Relaxed crystal structures

Hg4Se3S (P3221), relaxed in r2SCAN+rVV10:
{"group": "P3_221", "cell": {"a": 8.546, "c": 9.72}, "sites": [["Hg", "3a", 0.8593, 0, "2/3"], ["Hg", "3a", 0.3488, 0, "2/3"], ["Hg", "6c", 0.8495, 0.4985, 0.6677], ["S", "3b", 0.2408, 0, "1/6"], ["Se", "3b", 0.7576, 0, "1/6"], ["Se", "6c", 0.2577, 0.4978, 0.1645]]}
